Relaxed surfaces of CLiNb2O2 (P-3m1)

Miller indices refer to the conventional cell with roughly a = 3.1 Å, c = 7.3 Å. A slab's termination, or an adsorbate's site, needn't be the most stable one. Unless it was free, the lattice is the bulk crystal's, which may come from another functional.

A (01-12) slab (5 C, 5 Li, 10 Nb and 10 O atoms), relaxed in r2SCAN:
30
Lattice="3.1009 0 0 0 9.2654 0 0 0 23.6165" pbc="T T F"
C 1.55 7.678 7.173
O 1.55 1.467 7.522
O 1.55 4.755 7.522
Nb 0 9.142 7.516
Li 0 3.303 7.598
Nb 0 6.247 7.612
Nb 1.55 7.759 9.518
C 0 0.015 9.602
O 0 3.109 9.636
Nb 1.55 1.52 9.681
Li 1.55 4.62 9.651
O 0 6.186 9.658
Nb 0 0.073 11.774
C 1.55 1.557 11.808
Nb 0 3.04 11.843
O 1.55 4.599 11.838
Li 0 6.189 11.808
O 1.55 7.78 11.778
Nb 1.55 1.593 13.935
O 0 0.005 13.98
C 0 3.099 14.015
O 0 6.193 13.958
Li 1.55 7.759 13.966
Nb 1.55 4.62 14.099
Nb 0 6.132 16.005
Li 0 9.076 16.019
O 1.55 1.647 16.095
Nb 0 3.237 16.101
O 1.55 7.624 16.095
C 1.55 4.701 16.443

A (0001) slab (4 C, 4 Li, 8 Nb and 8 O atoms), relaxed in r2SCAN:
24
Lattice="3.1009 0 0 0 5.371 0 0 0 29.8797" pbc="T T F"
Li 0 0.015 7.816
O 1.55 4.554 8.641
O 0 1.71 8.697
Nb 0 3.52 9.942
Nb 1.55 0.931 10.001
C 1.55 2.7 11.166
C 0 5.347 11.158
Nb 1.55 4.453 12.349
Nb 0 1.806 12.352
O 1.55 0.891 13.636
O 0 3.582 13.679
Li 0 5.349 14.93
Li 1.55 2.707 14.95
O 0 1.794 16.244
O 1.55 4.474 16.2
Nb 1.55 0.88 17.528
Nb 0 3.604 17.531
C 1.55 2.709 18.722
C 0 5.356 18.714
Nb 0 1.754 19.879
Nb 1.55 4.537 19.938
O 1.55 0.975 21.183
O 0 3.502 21.239
Li 1.55 2.67 22.064

A (01-13) slab (12 C, 12 Li, 24 Nb and 24 O atoms), relaxed in r2SCAN:
72
Lattice="6.2019 0 0 -1.5505 11.0412 0 0 0 25.7979" pbc="T T F"
Li -0.021 2.201 7.578
O 1.485 0.988 7.745
O 4.723 0.933 7.767
C 0.014 8.956 8.034
Nb 4.686 10.448 8.138
Nb 1.513 10.476 8.097
C 3.092 8.969 8.175
Nb 1.506 7.656 8.805
Nb 4.709 7.657 8.806
O 0.003 6.147 8.969
O 3.111 6.202 9.049
O 0.004 3.015 9.447
Li 1.641 4.797 9.389
Li 4.585 4.824 9.387
O 3.077 3.078 9.627
Nb 1.581 1.506 9.843
Nb 4.628 1.523 9.87
C 0.023 0.017 10.109
C 3.094 0.012 10.089
Nb 0.025 9.503 10.325
Nb 3.097 9.61 10.419
O 1.569 8.017 10.808
O 4.652 8.039 10.799
Li 3.104 6.514 11.123
Li 0.004 6.43 11.162
O 1.537 4.977 11.429
O 4.66 4.994 11.417
Nb -0.007 3.384 11.692
Nb 3.111 3.449 11.759
C 1.564 1.956 11.993
C 4.638 1.957 11.954
Nb -0.015 0.484 12.191
Nb 3.114 0.487 12.195
O 0.008 10.02 12.531
O 3.099 9.99 12.596
Li 1.539 8.46 12.899
Li 4.663 8.459 12.899
O 3.102 6.93 13.202
O -0.008 6.9 13.267
Nb 1.565 5.394 13.607
Nb 4.638 5.392 13.603
C -0.013 3.922 13.805
C 3.115 3.922 13.844
Nb 4.641 2.43 14.039
Nb 1.557 2.495 14.106
O 0.013 0.902 14.369
O 3.093 0.885 14.381
Li -0.004 10.49 14.636
Li 3.098 10.405 14.675
O 1.55 8.881 14.999
O 4.633 8.902 14.99
Nb 3.105 7.31 15.379
Nb -0.025 7.417 15.473
C 1.528 5.862 15.689
C 4.658 5.866 15.709
Nb 3.124 4.356 15.928
Nb -0.03 4.373 15.954
O 4.676 2.801 16.171
Li -0.091 1.082 16.409
Li 3.168 1.055 16.411
O 1.546 2.864 16.351
O 3.091 10.718 16.749
O -0.003 10.773 16.828
Nb 1.493 9.263 16.992
Nb 4.695 9.263 16.993
C 3.11 7.951 17.623
Nb 4.689 6.444 17.701
Nb 1.516 6.472 17.66
C -0.014 7.964 17.764
O 3.03 4.946 18.031
O 0.066 4.891 18.053
Li 1.571 3.678 18.22

A (01-11) slab (10 C, 10 Li, 20 Nb and 20 O atoms), relaxed in r2SCAN:
60
Lattice="6.2019 0 0 -1.5505 8.0133 0 0 0 27.431" pbc="T T F"
Li 0 3.985 7.846
O 1.48 5.177 7.987
O 4.72 5.179 8
C 3.117 0.023 8.411
C 6.187 0.03 8.403
Nb 3.1 6.505 8.422
Nb 0.001 6.575 8.47
Nb 1.569 1.326 9.132
Nb 4.636 1.32 9.122
O 0 2.9 9.462
O 3.103 2.871 9.591
Li 1.662 4.345 9.871
Li 4.537 4.353 9.868
O 3.101 5.907 10.376
O 0 5.987 10.416
Nb 1.574 7.482 10.692
Nb 4.628 7.487 10.69
C 1.548 0.918 11.177
C 4.654 0.922 11.179
Nb -0.019 2.348 11.672
Nb 3.121 2.337 11.682
O 1.554 3.854 12.037
O 4.649 3.886 12.039
Li -0.01 5.386 12.439
Li 3.099 5.378 12.473
O 1.557 6.892 12.871
O 4.646 6.891 12.868
Nb 1.551 0.381 13.281
Nb 4.652 0.37 13.284
C -0.005 1.805 13.702
C 3.106 1.795 13.729
Nb 1.55 3.219 14.15
Nb 4.65 3.23 14.147
O -0.007 4.721 14.56
O 3.106 4.723 14.563
Li 1.56 6.227 14.992
Li 4.653 6.236 14.958
O 3.103 7.728 15.392
O -0.003 7.759 15.394
Nb -0.02 1.263 15.749
Nb 3.12 1.252 15.759
C 1.553 2.682 16.254
C 4.648 2.678 16.252
Nb -0.024 4.132 16.739
Nb 3.124 4.127 16.741
O 1.55 5.626 17.015
O 4.652 5.706 17.055
Li -0.111 7.269 17.56
Li 3.216 7.261 17.563
O -0.002 0.729 17.84
O 3.101 0.7 17.969
Nb 1.532 2.274 18.299
Nb 4.667 2.28 18.309
C -0.016 3.577 19.019
C 3.115 3.57 19.028
Nb 1.55 5.039 18.961
Nb 4.653 5.108 19.009
O 0.07 6.436 19.444
O 3.032 6.435 19.431
Li 1.551 7.628 19.585

A (01-13) slab (6 C, 6 Li, 12 Nb and 12 O atoms), relaxed in r2SCAN with the first 14 atoms held:
36
Lattice="3.1009 0 0 -1.5505 11.0412 0 0 0 25.4758" pbc="T T F"
O 1.55 8.029 10.741
Li 0 6.5 11.063
O 1.55 4.972 11.385
Nb 0 3.424 11.727
C 1.55 1.96 11.981
Nb 0 0.495 12.234
O 0 9.989 12.577
Li 1.55 8.46 12.899
O 0 6.931 13.221
Nb 1.55 5.383 13.564
C 0 3.919 13.817
Nb 1.55 2.455 14.071
O 0 0.907 14.413
Li 0 10.419 14.735
O 1.55 1.101 7.71
Li 0 2.241 7.671
C 0 8.999 8.058
Nb 1.55 10.472 8.106
Nb 1.55 7.685 8.742
O 0 6.19 8.961
Li 1.55 4.846 9.389
O 0 3.047 9.464
Nb 1.55 1.507 9.915
C 0 0.022 10.114
Nb 0 9.554 10.342
O 1.55 8.901 14.997
Nb 0 7.371 15.424
C 1.55 5.856 15.664
Nb 0 4.356 15.969
O 1.55 2.831 16.19
Li 0 1.123 16.479
O 0 10.726 16.799
Nb 1.55 9.261 17.004
Nb 1.55 6.425 17.663
C 0 7.955 17.697
O 0 4.992 17.964

A (01-11) slab (5 C, 5 Li, 10 Nb and 10 O atoms), relaxed in r2SCAN with the first 12 atoms held:
30
Lattice="3.1009 0 0 -1.5505 8.0133 0 0 0 27.0167" pbc="T T F"
C 1.55 0.9 11.185
Nb 0 2.318 11.631
O 1.55 3.85 12.036
Li 0 5.357 12.45
O 1.55 6.863 12.865
Nb 1.55 0.382 13.27
C 0 1.8 13.715
Nb 1.55 3.218 14.161
O 0 4.75 14.566
Li 1.55 6.257 14.981
O 0 7.763 15.395
Nb 0 1.282 15.8
Li 0 3.92 7.902
O 1.55 5.078 7.989
C 0 0.007 8.402
Nb 0 6.545 8.461
Nb 1.55 1.293 9.124
O 0 2.906 9.513
Li 1.55 4.423 10.046
O 0 5.907 10.408
Nb 1.55 7.461 10.705
C 1.55 2.705 16.254
Nb 0 4.137 16.743
O 1.55 5.663 17.09
Li 0 7.373 17.782
O 0 0.752 17.882
Nb 1.55 2.288 18.313
C 0 3.605 19.012
Nb 1.55 5.129 19.033
O 0 6.378 19.464

A (01-14) slab (7 C, 7 Li, 14 Nb and 14 O atoms), relaxed in r2SCAN:
42
Lattice="3.1009 0 0 0 13.1298 0 0 0 26.0682" pbc="T T F"
O 0 2.731 7.519
Nb 1.55 1.33 8.011
C 0 12.946 8.196
Li 0 6.362 8.692
O 1.55 5.233 8.898
Nb 1.55 11.783 9.107
Nb 0 3.634 9.395
O 0 10.337 9.511
C 1.55 2.21 9.904
Li 1.55 9.086 10.121
Nb 0 0.745 10.364
O 0 7.31 10.45
Nb 1.55 5.808 11.031
O 1.55 12.444 11.039
C 0 4.397 11.432
Li 0 10.975 11.599
Nb 1.55 2.995 11.914
O 1.55 9.529 12.058
O 0 1.533 12.475
Nb 0 8.029 12.622
Li 1.55 0.026 13.034
C 1.55 6.591 13.034
Nb 0 5.154 13.447
O 0 11.65 13.594
O 1.55 3.653 14.01
Nb 1.55 10.187 14.154
Li 0 2.208 14.469
C 0 8.786 14.636
O 1.55 0.739 15.029
Nb 1.55 7.375 15.037
O 0 5.873 15.619
Nb 0 12.438 15.704
Li 1.55 4.097 15.948
C 1.55 10.973 16.164
O 0 2.846 16.557
Nb 0 9.549 16.673
Nb 1.55 1.399 16.961
O 1.55 7.95 17.17
Li 0 6.82 17.376
C 0 0.236 17.872
Nb 1.55 11.853 18.058
O 0 10.452 18.549
